Relaxed structures from a DFT study of Mn on Al's site at the intrinsic stacking fault on (111) in AlN (F-43m)

They can include metastable forms and reference structures, such as a clean host or a free molecule. Learned potentials proposed many of the starting structures, and made any amorphous part.

A guest at one site (Al131MnN132, charge -1, net moment 5 μB), relaxed in r2SCAN:
264
Lattice="9.2705 -5.3523 0 0 10.7047 0 0 0 27.7095" pbc="T T T"
Al 4.637 -2.677 0.015
Al 7.727 -2.678 0.016
Al 0 -0.001 0.016
Al 3.091 -0.001 0.016
Al 6.181 -0.001 0.015
Al 1.546 2.676 0.016
Al 4.634 2.675 0.016
Al 7.725 2.675 0.015
Al 0.001 5.352 0.015
Al 3.09 5.352 0.015
Al 6.18 5.351 0.015
Al 1.546 8.029 0.016
N 4.636 -2.677 1.912
N 7.726 -2.677 1.913
N 0 -0.001 1.913
N 3.091 -0.001 1.913
N 6.181 -0.001 1.912
N 1.546 2.676 1.913
N 4.635 2.675 1.913
N 7.725 2.675 1.912
N 0 5.352 1.912
N 3.091 5.352 1.912
N 6.18 5.351 1.912
N 1.546 8.028 1.913
Al 6.181 -3.569 2.537
Al 1.546 -0.893 2.538
Al 4.636 -0.893 2.537
Al 7.726 -0.893 2.537
Al 0.001 1.783 2.538
Al 3.09 1.783 2.538
Al 6.181 1.783 2.537
Al 1.546 4.46 2.537
Al 4.635 4.459 2.537
Al 7.726 4.459 2.537
Al 0 7.136 2.537
Al 3.091 7.136 2.537
N 6.181 -3.569 4.431
N 1.546 -0.893 4.432
N 4.636 -0.893 4.431
N 7.726 -0.893 4.431
N 0.001 1.783 4.432
N 3.091 1.783 4.432
N 6.181 1.783 4.431
N 1.546 4.46 4.431
N 4.636 4.459 4.431
N 7.726 4.459 4.431
N 0 7.136 4.431
N 3.091 7.136 4.431
Al 7.726 -4.461 5.059
Al 3.091 -1.785 5.059
Al 6.181 -1.785 5.059
Al 1.546 0.891 5.06
Al 4.636 0.891 5.059
Al 7.726 0.891 5.059
Al 0.001 3.567 5.059
Al 3.091 3.567 5.059
Al 6.181 3.567 5.059
Al 1.546 6.244 5.059
Al 4.636 6.244 5.059
Al 0 8.92 5.059
N 6.181 -1.785 6.95
N 7.726 0.891 6.949
N 1.546 6.244 6.95
N 4.636 6.244 6.949
N 7.726 -4.461 6.95
N 3.091 -1.785 6.95
N 1.546 0.891 6.951
N 4.636 0.891 6.95
N 0 3.567 6.95
N 3.091 3.567 6.95
N 6.181 3.567 6.95
N 0.001 8.92 6.95
Al 4.636 -2.677 7.582
Al 7.726 -2.677 7.582
Al 0 -0.001 7.582
Al 3.091 -0.001 7.582
Al 6.181 -0.001 7.582
Al 1.546 2.675 7.582
Al 4.636 2.675 7.583
Al 7.726 2.675 7.582
Al 0 5.352 7.582
Al 3.091 5.352 7.582
Al 6.181 5.352 7.582
Al 1.546 8.028 7.583
N 7.726 -2.677 9.47
N 0 -0.001 9.47
N 3.091 -0.001 9.47
N 6.181 0 9.469
N 1.546 2.675 9.47
N 4.636 2.675 9.471
N 7.726 2.675 9.469
N 0 5.351 9.469
N 3.091 5.351 9.469
N 6.181 5.352 9.469
N 1.546 8.027 9.471
N 4.635 8.027 9.469
Al 6.18 -3.569 10.106
Al 1.546 -0.893 10.106
Al 4.637 -0.893 10.104
Al 7.725 -0.892 10.106
Al 0.001 1.783 10.106
Al 3.09 1.783 10.106
Al 6.182 1.784 10.106
Al 1.546 4.46 10.104
Al 4.636 4.46 10.106
Al 7.725 4.459 10.104
Al 0 7.135 10.106
Al 3.091 7.135 10.106
N 6.179 -3.568 11.99
N 4.638 -0.894 11.987
N 7.724 -0.892 11.99
N 0 1.784 11.991
N 3.091 1.784 11.991
N 6.182 1.784 11.99
N 1.546 4.462 11.987
N 4.637 4.46 11.99
N 7.723 4.458 11.987
N 0 7.134 11.99
N 3.091 7.134 11.99
N 1.546 9.811 11.991
Al 3.093 -1.786 12.626
Al 6.182 -1.785 12.633
Al 1.545 0.891 12.635
Al 4.638 0.889 12.626
Al 7.726 0.891 12.633
Al 0.001 3.57 12.626
Al 3.09 3.57 12.626
Al 6.18 3.567 12.633
Al 9.268 3.566 12.626
Al 1.546 6.245 12.633
Al 4.636 6.244 12.633
Al 7.724 6.242 12.626
N 3.1 -1.789 14.496
N 6.185 -1.787 14.511
N 1.545 0.891 14.509
N 4.644 0.885 14.496
N 7.726 0.891 14.509
N 0.002 3.578 14.496
N 3.089 3.578 14.496
N 6.177 3.565 14.511
N 9.261 3.564 14.496
N 1.546 6.248 14.511
N 4.636 6.244 14.509
N 7.718 6.237 14.496
Al 9.261 -3.563 15.136
Al 4.636 -0.893 15.135
Al 7.73 -0.893 15.142
Al 3.1 1.789 15.136
Al 6.179 1.78 15.142
Al 9.269 1.786 15.142
Al 1.546 4.459 15.135
Al 4.632 4.459 15.142
Al 7.726 4.46 15.135
Al 3.092 7.139 15.142
Al 6.183 7.133 15.142
Al 1.546 9.801 15.136
N 9.148 -3.498 16.97
N 4.639 -0.895 17.018
N 7.716 -0.876 17.023
N 6.2 1.784 17.023
N 9.262 1.767 17.023
N 3.213 1.854 16.97
N 1.546 4.463 17.018
N 4.646 4.476 17.023
N 7.722 4.458 17.018
N 3.1 7.119 17.023
N 6.162 7.136 17.023
N 1.546 9.671 16.97
Al 7.722 -4.456 17.635
Al 6.182 -1.786 17.635
Al 9.265 -1.784 17.635
Al 4.639 0.897 17.635
Al 7.726 0.891 17.644
Al 3.097 3.568 17.635
Al 6.179 3.567 17.635
Al 1.546 6.245 17.635
Al 4.636 6.244 17.643
Al 0.003 8.914 17.635
Al 3.088 8.914 17.635
Mn 1.546 0.891 17.675
N 3.097 -1.787 19.543
N 6.185 -1.787 19.538
N 4.641 0.887 19.543
N 7.726 0.891 19.545
N 0.001 3.574 19.543
N 3.09 3.574 19.543
N 6.177 3.565 19.538
N 9.265 3.565 19.543
N 1.546 6.248 19.538
N 4.636 6.244 19.545
N 7.721 6.24 19.543
N 1.546 0.891 19.718
Al 4.638 -2.676 20.16
Al 7.732 -2.681 20.156
Al 0.001 -0.001 20.178
Al 3.091 -0.001 20.178
Al 6.181 -0.003 20.16
Al 1.546 2.675 20.178
Al 4.629 2.672 20.156
Al 7.723 2.676 20.16
Al 6.18 5.349 20.16
Al 0.002 5.353 20.16
Al 3.089 5.353 20.16
Al 1.546 8.035 20.156
N 4.641 -2.679 22.065
N 7.729 -2.679 22.062
N 3.106 -0.01 22.091
N 6.185 -0.005 22.065
N 1.546 2.693 22.091
N 4.633 2.674 22.062
N 7.721 2.674 22.065
N 6.177 5.348 22.065
N 9.256 5.343 22.091
N 0.002 5.357 22.065
N 3.089 5.357 22.065
N 1.546 8.031 22.062
Al 1.546 -0.889 22.684
Al 4.643 -0.897 22.691
Al 7.73 -0.895 22.679
Al 0.004 1.781 22.684
Al 3.087 1.781 22.684
Al 6.177 1.78 22.679
Al 1.546 4.468 22.691
Al 4.631 4.458 22.679
Al 7.719 4.455 22.691
Al 0 7.14 22.679
Al 3.091 7.14 22.679
Al 6.185 7.133 22.679
N 4.642 -0.896 24.593
N 7.728 -0.894 24.583
N 0 1.784 24.59
N 3.091 1.784 24.59
N 6.179 1.782 24.583
N 1.546 4.466 24.593
N 4.633 4.459 24.583
N 7.72 4.456 24.593
N 0 7.138 24.583
N 3.091 7.138 24.583
N 6.183 7.134 24.583
N 1.546 9.811 24.59
Al 3.092 -1.784 25.205
Al 6.185 -1.787 25.205
Al 1.546 0.891 25.206
Al 4.635 0.89 25.205
Al 7.726 0.891 25.201
Al 0.002 3.568 25.205
Al 3.089 3.568 25.205
Al 6.177 3.565 25.205
Al 1.546 6.249 25.205
Al 4.636 6.244 25.2
Al 7.726 6.242 25.205
Al -0.001 8.921 25.205
N 3.091 -1.785 27.105
N 6.183 -1.786 27.105
N 1.546 0.891 27.106
N 4.636 0.891 27.105
N 7.726 0.891 27.102
N 0.001 3.568 27.105
N 3.09 3.568 27.105
N 6.179 3.566 27.105
N 1.546 6.246 27.105
N 4.636 6.244 27.101
N 7.726 6.243 27.105
N 0 8.92 27.105

A guest at one site (Al131MnN132, charge -1, net moment 5 μB), relaxed in r2SCAN:
264
Lattice="9.2705 -5.3523 0 0 10.7047 0 0 0 27.7095" pbc="T T T"
Al 4.635 -2.677 0.017
Al 7.725 -2.676 0.017
Al 0.001 0 0.015
Al 3.09 0 0.016
Al 6.18 0 0.015
Al 1.545 2.676 0.016
Al 4.635 2.676 0.016
Al 7.726 2.676 0.017
Al 0 5.352 0.017
Al 3.09 5.351 0.015
Al 6.181 5.352 0.017
Al 1.545 8.028 0.017
N 4.635 -2.677 1.906
N 7.725 -2.676 1.906
N 0.001 0 1.904
N 3.09 0 1.905
N 6.179 0 1.904
N 1.545 2.676 1.905
N 4.635 2.676 1.905
N 7.726 2.676 1.906
N -0.001 5.353 1.906
N 3.09 5.351 1.904
N 6.181 5.353 1.906
N 1.545 8.027 1.906
Al 6.18 -3.569 2.544
Al 1.545 -0.892 2.541
Al 4.635 -0.892 2.541
Al 7.723 -0.891 2.541
Al 0 1.784 2.541
Al 3.09 1.784 2.541
Al 6.18 1.784 2.541
Al 1.545 4.46 2.541
Al 4.635 4.46 2.541
Al 7.728 4.461 2.541
Al 0 7.136 2.544
Al 3.09 7.134 2.541
N 6.18 -3.569 4.433
N 1.546 -0.893 4.426
N 4.635 -0.893 4.426
N 7.72 -0.889 4.426
N 0 1.784 4.426
N 3.09 1.784 4.426
N 6.18 1.784 4.426
N 1.545 4.46 4.426
N 4.636 4.46 4.426
N 7.731 4.463 4.426
N 0 7.136 4.433
N 3.09 7.13 4.426
Al 7.728 -4.459 5.07
Al 6.178 -1.783 5.07
Al 9.266 -1.782 5.061
Al 1.546 0.892 5.067
Al 4.635 0.892 5.067
Al 7.723 0.893 5.07
Al 3.09 3.567 5.067
Al 6.185 3.571 5.061
Al 1.545 6.241 5.07
Al 4.635 6.241 5.07
Al 0.003 8.922 5.07
Al 3.09 8.915 5.061
N 9.257 -1.777 6.936
N 1.545 0.892 6.949
N 4.636 0.891 6.949
N 3.09 3.568 6.949
N 6.194 3.576 6.936
N 3.09 8.904 6.936
N 7.729 -4.457 6.957
N 6.176 -1.783 6.957
N 7.722 0.895 6.957
N 1.544 6.239 6.957
N 4.637 6.239 6.957
N 0.005 8.922 6.957
Al 7.725 -2.672 7.594
Al 0.006 0.003 7.595
Al 3.09 -0.011 7.59
Al 6.174 0.003 7.595
Al 9.267 -0.002 7.594
Al 1.536 2.681 7.59
Al 4.645 2.681 7.59
Al 7.726 2.68 7.594
Al 3.09 5.345 7.595
Al 6.185 5.35 7.594
Al 1.549 8.025 7.594
Al 4.632 8.025 7.594
N 3.09 -0.14 9.433
N 1.425 2.745 9.433
N 4.756 2.745 9.433
N 7.706 -2.673 9.485
N 6.183 -0.002 9.485
N 9.258 0.015 9.485
N 7.745 2.68 9.485
N 3.09 5.354 9.486
N 6.194 5.367 9.485
N 9.269 5.351 9.485
N 1.539 8.009 9.485
N 4.642 8.009 9.485
Al 6.181 -3.569 10.113
Al 9.266 -3.561 10.106
Al 4.631 -0.9 10.106
Al 7.725 -0.892 10.11
Mn 3.09 1.784 10.122
Al 6.185 1.791 10.106
Al 1.536 4.46 10.106
Al 4.644 4.46 10.106
Al 7.727 4.46 10.11
Al 0 7.136 10.113
Al 3.09 7.135 10.11
Al 1.549 9.804 10.106
N 6.181 -3.569 12.014
N 9.265 -3.571 12.013
N 4.64 -0.896 12.013
N 7.728 -0.894 12.012
N 6.186 1.782 12.013
N 1.544 4.466 12.013
N 4.636 4.466 12.013
N 7.723 4.458 12.012
N 0 7.136 12.014
N 3.09 7.139 12.012
N 1.54 9.808 12.013
N 3.09 1.784 12.181
Al 3.09 -1.778 12.629
Al 6.182 -1.784 12.631
Al 1.545 0.891 12.643
Al 4.636 0.891 12.643
Al 7.726 0.891 12.631
Al 0.006 3.565 12.629
Al 3.09 3.569 12.643
Al 6.175 3.565 12.629
Al 1.546 6.245 12.631
Al 4.635 6.245 12.631
Al 7.725 6.243 12.631
Al -0.001 8.92 12.631
N 3.09 -1.783 14.525
N 6.184 -1.787 14.525
N 1.528 0.882 14.544
N 4.653 0.882 14.544
N 7.729 0.89 14.524
N 0.001 3.567 14.525
N 3.09 3.588 14.544
N 6.18 3.567 14.525
N 9.268 3.566 14.525
N 1.545 6.248 14.525
N 4.636 6.248 14.524
N 7.722 6.243 14.524
Al 6.181 -3.568 15.131
Al 9.267 -3.57 15.136
Al 4.638 -0.895 15.136
Al 7.727 -0.893 15.13
Al 3.09 1.784 15.102
Al 6.184 1.783 15.136
Al 1.544 4.464 15.136
Al 4.636 4.464 15.136
Al 7.724 4.459 15.131
Al 0 7.136 15.131
Al 3.09 7.138 15.13
Al 1.542 9.81 15.136
N 6.181 -3.568 17.024
N 9.267 -3.566 17.028
N 4.635 -0.897 17.028
N 7.725 -0.892 17.024
N 3.09 1.784 17.012
N 6.184 1.786 17.028
N 1.541 4.462 17.028
N 4.639 4.462 17.028
N 7.727 4.461 17.024
N 0 7.136 17.024
N 3.09 7.135 17.024
N 1.545 9.808 17.028
Al 7.725 -4.46 17.634
Al 6.181 -1.785 17.634
Al 9.269 -1.783 17.634
Al 1.547 0.893 17.624
Al 4.633 0.893 17.624
Al 7.726 0.892 17.634
Al 3.09 3.566 17.624
Al 6.182 3.569 17.634
Al 1.545 6.245 17.634
Al 4.636 6.245 17.634
Al 0 8.92 17.634
Al 3.09 8.919 17.634
N 7.725 -4.461 19.535
N 3.09 -1.785 19.535
N 6.181 -1.785 19.535
N 1.546 0.892 19.529
N 4.635 0.892 19.529
N 7.726 0.892 19.535
N -0.001 3.568 19.535
N 3.09 3.568 19.529
N 6.181 3.568 19.535
N 1.545 6.245 19.535
N 4.635 6.245 19.535
N 0 8.92 19.535
Al 4.635 -2.676 20.156
Al 7.726 -2.676 20.156
Al 0.001 0 20.154
Al 3.09 0.001 20.152
Al 6.179 0 20.154
Al 1.546 2.676 20.152
Al 4.635 2.676 20.152
Al 7.726 2.676 20.156
Al 0 5.352 20.156
Al 3.09 5.351 20.154
Al 6.18 5.352 20.156
Al 1.545 8.028 20.156
N 4.635 -2.677 22.054
N 7.725 -2.676 22.054
N 0.001 0 22.053
N 3.09 0 22.052
N 6.18 0 22.053
N 1.545 2.676 22.052
N 4.635 2.676 22.052
N 7.726 2.676 22.054
N 0 5.352 22.054
N 3.09 5.352 22.053
N 6.181 5.352 22.054
N 1.545 8.028 22.054
Al 6.18 -3.568 22.679
Al 1.546 -0.892 22.678
Al 4.635 -0.892 22.678
Al 7.725 -0.892 22.678
Al 0 1.784 22.678
Al 3.09 1.784 22.676
Al 6.18 1.784 22.678
Al 1.545 4.46 22.678
Al 4.635 4.46 22.678
Al 7.726 4.46 22.678
Al 0 7.136 22.679
Al 3.09 7.136 22.678
N 6.18 -3.568 24.574
N 1.545 -0.892 24.573
N 4.635 -0.892 24.573
N 7.725 -0.892 24.573
N 0 1.784 24.573
N 3.09 1.784 24.572
N 6.18 1.784 24.573
N 1.545 4.46 24.573
N 4.635 4.46 24.573
N 7.726 4.46 24.573
N 0 7.136 24.574
N 3.09 7.136 24.573
Al 7.726 -4.46 25.202
Al 3.09 -1.785 25.202
Al 6.18 -1.784 25.202
Al 1.545 0.892 25.201
Al 4.635 0.892 25.201
Al 7.725 0.892 25.202
Al 0 3.568 25.202
Al 3.09 3.568 25.201
Al 6.181 3.568 25.202
Al 1.545 6.244 25.202
Al 4.635 6.244 25.202
Al 0 8.92 25.202
N 7.726 -4.46 27.094
N 3.09 -1.785 27.094
N 6.18 -1.784 27.094
N 1.545 0.892 27.093
N 4.635 0.892 27.093
N 7.725 0.892 27.094
N 0 3.568 27.094
N 3.09 3.568 27.093
N 6.181 3.568 27.094
N 1.545 6.244 27.094
N 4.636 6.244 27.094
N 0 8.92 27.094

A guest at one site (Al131MnN132, charge -1, net moment 5 μB), relaxed in r2SCAN:
264
Lattice="9.2705 -5.3523 0 0 10.7047 0 0 0 27.7095" pbc="T T T"
Al 4.635 -2.676 0.017
Al 7.717 -2.676 0.014
Mn 0.001 0 0.025
Al 3.095 0.007 0.014
Al 6.181 0 0.021
Al 1.554 2.677 0.014
Al 4.637 2.677 0.017
Al 7.73 2.669 0.014
Al 0.001 5.352 0.017
Al 3.091 5.352 0.021
Al 6.176 5.36 0.014
Al 1.542 8.021 0.014
N 4.639 -2.678 1.92
N 7.726 -2.67 1.922
N 3.096 -0.003 1.922
N 6.181 0 1.923
N 1.546 2.683 1.922
N 4.633 2.675 1.92
N 7.721 2.673 1.922
N 6.175 5.35 1.922
N 0 5.356 1.92
N 3.091 5.352 1.923
N 1.551 8.025 1.922
N 0 0 2.077
Al 6.187 -3.571 2.535
Al 4.636 -0.894 2.539
Al 7.727 -0.891 2.539
Al 3.085 1.781 2.535
Al 6.179 1.785 2.539
Al 1.544 4.462 2.539
Al 4.635 4.459 2.539
Al 0 7.143 2.535
Al 3.092 7.137 2.539
Al 1.544 -0.891 2.551
Al 0 1.782 2.551
Al 7.728 4.462 2.551
N 6.183 -3.57 4.442
N 4.639 -0.895 4.444
N 7.727 -0.887 4.444
N 3.088 1.783 4.442
N 6.176 1.783 4.444
N 1.545 4.465 4.444
N 4.632 4.457 4.444
N 0.001 7.14 4.442
N 3.095 7.135 4.444
N 1.56 -0.9 4.466
N 0.001 1.8 4.466
N 7.712 4.452 4.466
Al 7.73 -4.462 5.062
Al 3.097 -1.787 5.068
Al 6.185 -1.786 5.059
Al 1.542 0.89 5.062
Al 4.632 0.89 5.059
Al 7.725 0.896 5.059
Al 0.001 3.575 5.068
Al 3.087 3.567 5.059
Al 6.175 3.565 5.068
Al 1.546 6.249 5.059
Al 4.639 6.242 5.059
Al 0.001 8.925 5.062
N 7.726 -4.46 6.969
N 3.096 -1.787 6.971
N 6.183 -1.785 6.963
N 1.546 0.892 6.969
N 4.634 0.891 6.963
N 7.725 0.894 6.963
N 0.001 3.574 6.971
N 3.089 3.568 6.963
N 6.176 3.565 6.971
N 1.546 6.247 6.963
N 4.637 6.243 6.963
N 0.001 8.92 6.969
Al 4.639 -2.678 7.584
Al 7.728 -2.676 7.584
Al 0.001 0 7.584
Al 3.09 -0.001 7.584
Al 6.181 0 7.58
Al 1.544 2.676 7.584
Al 4.632 2.674 7.584
Al 7.725 2.678 7.584
Al 0.001 5.357 7.584
Al 3.091 5.352 7.58
Al 6.182 5.351 7.584
Al 1.547 8.03 7.584
N 4.638 -2.677 9.485
N 7.726 -2.676 9.485
N 0.001 0 9.486
N 3.091 0 9.485
N 6.181 0 9.482
N 1.545 2.677 9.485
N 4.634 2.675 9.485
N 7.725 2.676 9.485
N 0.001 5.355 9.485
N 3.091 5.352 9.482
N 6.181 5.352 9.485
N 1.546 8.029 9.485
Al 6.182 -3.569 10.106
Al 1.546 -0.892 10.106
Al 4.636 -0.892 10.104
Al 7.726 -0.891 10.104
Al 0.001 1.784 10.106
Al 3.09 1.784 10.106
Al 6.18 1.784 10.104
Al 1.545 4.461 10.104
Al 4.635 4.46 10.104
Al 7.726 4.46 10.106
Al 0.001 7.138 10.106
Al 3.091 7.136 10.104
N 6.181 -3.568 12.003
N 1.546 -0.892 12.003
N 4.636 -0.892 12.002
N 7.726 -0.892 12.002
N 0.001 1.784 12.003
N 3.09 1.784 12.003
N 6.181 1.784 12.002
N 1.546 4.461 12.002
N 4.635 4.46 12.002
N 7.726 4.46 12.003
N 0.001 7.137 12.003
N 3.091 7.136 12.002
Al 7.726 -4.46 12.628
Al 3.091 -1.784 12.627
Al 6.181 -1.784 12.627
Al 1.546 0.892 12.628
Al 4.636 0.892 12.627
Al 7.726 0.892 12.627
Al 0.001 3.569 12.627
Al 3.09 3.568 12.627
Al 6.181 3.568 12.627
Al 1.546 6.245 12.627
Al 4.636 6.244 12.627
Al 0.001 8.921 12.628
N 7.726 -4.46 14.512
N 3.091 -1.784 14.511
N 6.181 -1.784 14.511
N 1.546 0.892 14.512
N 4.636 0.892 14.511
N 7.726 0.892 14.511
N 0.001 3.569 14.511
N 3.091 3.568 14.511
N 6.181 3.568 14.511
N 1.546 6.245 14.511
N 4.636 6.244 14.511
N 0.001 8.921 14.512
Al 6.181 -3.568 15.13
Al 1.546 -0.892 15.13
Al 4.636 -0.892 15.13
Al 7.726 -0.892 15.13
Al 0.001 1.784 15.13
Al 3.091 1.784 15.131
Al 6.181 1.784 15.13
Al 1.546 4.46 15.13
Al 4.636 4.46 15.13
Al 7.726 4.46 15.13
Al 0.001 7.136 15.131
Al 3.091 7.136 15.13
N 6.181 -3.568 17.013
N 1.545 -0.892 17.012
N 4.636 -0.892 17.013
N 7.726 -0.892 17.013
N 0.001 1.784 17.012
N 3.091 1.784 17.013
N 6.181 1.784 17.013
N 1.546 4.46 17.013
N 4.636 4.461 17.013
N 7.726 4.46 17.012
N 0.001 7.136 17.013
N 3.091 7.136 17.013
Al 7.726 -4.46 17.635
Al 3.09 -1.784 17.634
Al 6.181 -1.784 17.636
Al 1.546 0.892 17.635
Al 4.636 0.892 17.636
Al 7.726 0.892 17.636
Al 0.001 3.568 17.634
Al 3.091 3.569 17.636
Al 6.181 3.569 17.634
Al 1.546 6.244 17.636
Al 4.635 6.245 17.636
Al 0.001 8.921 17.635
N 7.726 -4.46 19.523
N 3.09 -1.783 19.522
N 6.18 -1.784 19.525
N 1.546 0.892 19.523
N 4.637 0.892 19.525
N 7.726 0.891 19.525
N 0.001 3.567 19.522
N 3.091 3.569 19.525
N 6.182 3.569 19.522
N 1.546 6.244 19.525
N 4.635 6.245 19.525
N 0.001 8.921 19.523
Al 4.634 -2.675 20.16
Al 7.726 -2.676 20.16
Al 0.001 0 20.16
Al 3.091 0 20.16
Al 6.181 0 20.164
Al 1.546 2.676 20.16
Al 4.638 2.678 20.16
Al 7.726 2.676 20.16
Al 0.001 5.35 20.16
Al 3.091 5.352 20.164
Al 6.181 5.352 20.16
Al 1.546 8.029 20.16
N 4.63 -2.673 22.044
N 7.725 -2.676 22.045
N 0.001 0 22.045
N 3.091 0.001 22.045
N 1.546 2.676 22.045
N 4.641 2.679 22.044
N 7.727 2.676 22.045
N 0.001 5.346 22.044
N 6.181 5.353 22.045
N 1.545 8.028 22.045
N 6.181 0 22.051
N 3.091 5.352 22.051
Al 6.176 -3.565 22.679
Al 1.545 -0.892 22.686
Al 4.633 -0.891 22.688
Al 7.726 -0.895 22.688
Al 0.001 1.783 22.686
Al 3.096 1.787 22.679
Al 6.183 1.786 22.688
Al 1.546 4.458 22.688
Al 4.638 4.462 22.688
Al 7.727 4.461 22.686
Al 0.001 7.131 22.679
Al 3.088 7.138 22.688
N 6.167 -3.56 24.554
N 1.546 -0.892 24.567
N 4.632 -0.889 24.575
N 7.725 -0.897 24.575
N 0.001 1.785 24.567
N 3.105 1.792 24.554
N 6.185 1.786 24.575
N 1.547 4.456 24.575
N 4.639 4.464 24.575
N 7.726 4.46 24.567
N 0.001 7.12 24.554
N 3.086 7.138 24.575
Al 7.717 -4.455 25.208
Al 3.085 -1.781 25.213
Al 6.177 -1.786 25.212
Al 1.555 0.897 25.208
Al 4.636 0.897 25.212
Al 7.73 0.889 25.212
Al 0.001 3.561 25.213
Al 3.095 3.567 25.212
Al 6.187 3.572 25.213
Al 1.542 6.242 25.212
Al 4.635 6.249 25.212
Al 0.001 8.91 25.208
N 7.605 -4.39 27.05
N 3.093 -1.785 27.103
N 6.168 -1.769 27.103
N 4.655 0.896 27.103
N 7.719 0.873 27.103
N 1.667 0.962 27.05
N 0.001 3.571 27.103
N 3.104 3.584 27.103
N 6.179 3.567 27.103
N 1.552 6.226 27.103
N 4.616 6.248 27.103
N 0 8.781 27.05
